Relaxed surfaces of SrNaAs (P-62m)

Miller indices refer to the conventional cell with roughly a = 8.0 Å, c = 4.6 Å. A slab's termination, or an adsorbate's site, needn't be the most stable one. Unless it was free, the lattice is the bulk crystal's, which may come from another functional.

A (10-11) slab (18 As, 18 Na and 18 Sr atoms), relaxed in r2SCAN with the first 20 atoms held:
54
Lattice="9.0732 0 0 2.3182 14.1255 0 0 0 26.7962" pbc="T T F"
Na 8.83 6.464 11.499
Na 5.453 13.527 11.499
Sr 6.281 1.203 11.821
Sr 2.904 8.265 11.821
Na 0.685 1.377 12.417
Na 6.381 8.439 12.417
As 8.014 3.832 12.765
As 4.636 10.895 12.765
As 3.477 1.663 13.398
Sr 2.075 4.594 13.398
As 9.173 8.726 13.398
Sr 7.771 11.657 13.398
As 4.636 6.556 14.031
As 10.332 13.619 14.031
Na 5.453 3.657 14.379
Na 2.075 10.719 14.379
Sr 7.771 6.254 14.975
Sr 4.394 13.317 14.975
Na 5.453 0.51 15.297
Na 2.075 7.573 15.297
Na 2.76 12.16 7.715
Sr 4.084 0.378 8.337
Sr 9.738 7.415 8.327
Na 4.269 7.208 8.468
Na 7.463 0.366 8.642
As 2.555 9.703 9.021
As 5.84 2.679 9.091
As 1.166 0.419 9.432
As 6.922 7.624 9.575
Sr 8.798 3.471 9.687
Sr 5.537 10.446 9.74
As 2.224 5.53 10.187
As 7.959 12.569 10.187
Na 3.122 2.751 10.404
Na 8.853 9.796 10.405
Sr 5.498 5.151 11.03
Sr 2.099 12.19 11.173
Sr 5.234 9.338 15.636
Sr 8.558 2.284 15.757
Na 2.83 2.59 16.333
Na 8.574 9.684 16.458
As 1.231 5.052 16.593
As 6.969 12.096 16.626
Sr 4.41 5.581 17.04
Sr 10.134 12.785 17.13
As 5.75 2.742 17.195
As 2.516 9.726 17.393
As 1.202 0.46 17.697
As 6.871 7.434 17.785
Na 4.336 11.886 18.165
Na 7.712 4.507 18.324
Sr 4.123 0.466 18.452
Sr 9.805 7.38 18.478
Na 4.832 8.811 19.102

A (10-10) slab (6 As, 6 Na and 6 Sr atoms), relaxed in r2SCAN:
18
Lattice="4.5862 0 0 0 7.8288 0 0 0 27.8083" pbc="T T F"
Sr 2.293 1.868 7.81
As 0 0.127 8.436
Na 0 5.081 8.741
As 2.293 3.914 10.363
Sr 2.293 7.144 10.538
Na 0 2.086 10.556
Na 0 4.879 12.091
As 0 0.004 12.841
Sr 2.293 2.306 13.301
Sr 2.293 6.22 14.507
As 0 3.918 14.967
Na 0 0.964 15.717
Sr 2.293 3.23 17.27
Na 0 6 17.252
As 2.293 -0.001 17.445
Na 0 1.167 19.067
As 0 4.041 19.373
Sr 2.293 5.782 19.998

A (10-11) slab (9 As, 9 Na and 9 Sr atoms), relaxed in r2SCAN with the first 11 atoms held:
27
Lattice="7.8288 0 0 3.9144 8.1854 0 0 0 26.4736" pbc="T T F"
Sr 5.539 7.139 11.176
Na 1.893 2.57 11.499
Sr 9.454 6.185 11.821
Na 6.882 1.212 12.417
As 3.914 0.698 12.765
Sr 4.579 3.854 13.398
As 7.829 3.854 13.398
As 3.914 7.011 14.031
Na 6.882 6.497 14.379
Sr 1.625 1.523 14.975
Na 9.721 5.139 15.297
Na 5.851 7.751 7.683
Sr 9.241 3.834 8.29
Na 10.722 6.91 8.598
As 7.927 6.477 9.012
As 7.955 1.252 9.39
Sr 4.634 1.313 9.768
As 3.809 4.417 10.097
Na 6.723 4.014 10.429
Sr 5.57 0.528 15.867
Na 6.694 3.697 16.426
As 3.823 3.316 16.533
Sr 4.661 6.45 17.134
As 7.829 6.374 17.2
As 8.005 1.273 17.703
Na 3.091 0.754 18.314
Sr 9.259 3.898 18.434

A (11-21) slab (12 As, 12 Na and 12 Sr atoms), relaxed in r2SCAN with the first 18 atoms held:
36
Lattice="9.0732 0 0 -1.0593 9.0112 0 0 0 25.8699" pbc="T T F"
Na 1.502 1.689 10.677
As 3.477 3.91 10.727
Sr 7.197 8.093 11.232
Na 6.269 4.583 11.495
Na 3.82 6.762 11.495
Sr 4.879 1.252 11.962
Sr 0.673 4.992 11.962
As 8.014 2.21 12.215
As 1.259 8.217 12.215
Na 3.82 4.295 13.655
As 5.795 6.517 13.704
Sr 1.502 1.689 14.21
Na 7.197 0.357 14.473
Na -0.486 7.19 14.473
Sr 7.197 3.858 14.94
Sr 2.992 7.599 14.94
As 4.636 1.813 15.193
As 1.259 4.816 15.193
Na 7.183 8.077 7.458
As 0.967 1.088 7.987
Na 3.747 1.706 8.31
Na 1.257 3.92 8.31
Sr 5.019 5.644 8.568
Sr 7.49 2.25 9.129
Sr 1.36 7.702 9.129
As 7.981 5.541 9.157
As 4.571 8.574 9.157
As 0.135 0.152 16.655
Na 6.178 6.946 17.024
Sr 4.014 4.514 17.186
Na 2.854 0.649 17.474
Na 0.312 2.91 17.474
Sr 6.359 1.146 17.854
Sr 0.396 6.449 17.854
As 6.979 4.263 17.994
As 3.419 7.429 17.994

A (11-20) slab (9 As, 9 Na and 9 Sr atoms), relaxed in r2SCAN with the first 12 atoms held:
27
Lattice="4.5862 0 0 0 13.5599 0 0 0 26.8754" pbc="T T F"
Sr 2.293 3.966 11.347
Sr 2.293 9.594 11.347
Na 0 6.78 11.614
Na 0 1.639 12.69
Na 0 11.921 12.69
As 2.293 0 13.636
As 0 4.52 13.636
As 0 9.04 13.636
Sr 2.293 6.78 14.301
Sr 2.293 2.814 15.261
Sr 2.293 10.746 15.261
Na 0 0 15.529
Na 0 0 7.931
Na 0 5.018 8.754
Na 0 8.541 8.754
As 0 2.208 9.853
As 2.293 6.78 9.867
As 0 11.352 9.853
Sr 2.293 0 10.409
Na 0 5.227 16.572
Na 0 8.333 16.572
As 2.293 6.78 17.526
As 0 2.314 17.816
As 0 11.246 17.816
Sr 2.293 0 18.29
Sr 2.293 4.118 19.006
Sr 2.293 9.442 19.006

A (20-21) slab (24 As, 24 Na and 24 Sr atoms), relaxed in r2SCAN with the first 34 atoms held:
72
Lattice="12.0592 0 0 -5.0824 14.8098 0 0 0 26.3044" pbc="T T F"
Sr -1.852 5.924 11.326
As 6.977 6.533 11.335
Sr -4.393 13.329 11.326
As 4.436 13.938 11.335
Na 2.26 1.776 11.744
Na -0.282 9.181 11.744
As 5.233 1.796 11.789
Na 7.591 3.606 11.834
Sr 4.178 4.869 11.789
As 2.691 9.201 11.789
Na 5.05 11.01 11.834
Sr 1.637 12.274 11.789
As 0.947 4.464 12.243
As -1.594 11.868 12.243
Sr 10.831 1.999 12.252
Sr 8.289 9.404 12.252
Na 7.591 0.604 13.152
Na 5.05 8.009 13.152
As 0.947 0.325 14.061
Sr 1.637 7.121 14.052
As -1.594 7.73 14.061
Sr -0.905 14.526 14.052
Na 5.748 2.973 14.47
As 8.721 2.993 14.515
Sr 7.666 6.066 14.515
Na 3.207 10.378 14.47
As 6.18 10.398 14.515
Sr 5.125 13.471 14.515
Na -0.98 4.803 14.56
Na -3.521 12.208 14.56
Sr 2.26 3.196 14.978
As 4.436 5.661 14.97
Sr -0.282 10.601 14.978
As 1.894 13.066 14.97
Na -4.236 13.175 7.702
As 3.717 5.338 8.741
Na 1.292 9.683 8.678
As 1.12 12.694 8.739
Na 3.783 2.418 8.798
Sr 6.803 4.793 8.819
Na 8.35 8.241 8.799
Sr 4.114 12.145 8.885
Na 10.754 0.839 8.964
Sr 0.644 3.835 9.109
As 1.457 0.707 9.189
Sr -1.657 11.061 9.229
As -1.01 8.067 9.274
As 6.917 10.756 9.356
As 9.383 3.229 9.568
Sr 7.362 0.711 9.702
Sr 4.866 8.087 9.674
Na -1.037 14.281 10.207
Na 1.532 6.876 10.255
Na 11.074 1.885 16.031
Na 8.533 9.277 16.11
Sr 7.704 0.827 16.594
Sr 5.151 8.183 16.638
As 4.559 1.572 16.733
As 0.268 4.376 17.034
As 1.904 9.038 16.95
Sr -1.078 7.121 17.087
As -2.217 11.85 17.115
Sr 1.583 0.03 17.192
Na -0.124 13.654 17.34
Sr 3.267 11.859 17.421
Na 9.46 4.219 17.527
Sr 5.617 4.385 17.488
Na 2.286 6.176 17.507
As 7.749 6.678 17.572
Na 7.005 11.794 17.583
As 5.272 14.157 17.554
Na -0.284 10.381 18.596

A (11-22) slab (18 As, 18 Na and 18 Sr atoms), relaxed in r2SCAN with the first 22 atoms held:
54
Lattice="9.0732 0 0 0 13.5599 0 0 0 27.7568" pbc="T T F"
Sr 8.599 0 11.657
Sr 7.771 3.966 12.142
Sr 7.771 9.594 12.142
Na 3.003 0 12.278
Na 2.075 5.141 12.821
Na 2.075 8.419 12.821
As 5.795 0 13.3
As 1.259 2.26 13.3
As 1.259 11.3 13.3
Sr 5.222 6.78 13.636
Sr 4.394 2.814 14.121
Sr 4.394 10.746 14.121
Na 8.699 6.78 14.256
Na 7.771 1.639 14.8
Na 7.771 11.921 14.8
As 6.955 4.52 15.278
As 2.418 6.78 15.278
As 6.955 9.04 15.278
Sr 1.844 0 15.614
Sr 1.016 3.966 16.1
Sr 1.016 9.594 16.1
Na 5.322 0 16.235
Sr 6.393 0 8.066
Na 0.929 0 8.172
Na 8.282 4.775 8.687
Na 8.282 8.785 8.687
As 3.561 0 9.319
As 8.216 2.12 9.349
As 8.216 11.439 9.349
Sr 2.994 6.78 9.909
Sr 2.13 2.641 10.282
Sr 2.13 10.919 10.282
Na 6.265 6.78 10.394
Na 5.476 1.811 10.713
Na 5.476 11.749 10.713
As 0.051 6.78 10.827
As 4.565 4.576 11.249
As 4.565 8.984 11.249
Na 4.44 5.203 16.766
Na 4.44 8.357 16.766
As 8.214 0 17.218
As 3.615 2.352 17.226
As 3.615 11.208 17.226
Sr 6.758 2.774 17.962
Sr 6.758 10.785 17.962
Na 1.662 6.78 18.244
Sr 7.418 6.78 18.446
Na 1.025 1.638 18.717
Na 1.025 11.922 18.717
As 0.127 4.331 19.069
As 0.127 9.229 19.069
As 4.473 6.78 19.252
Sr 3.042 4.192 19.785
Sr 3.042 9.367 19.785
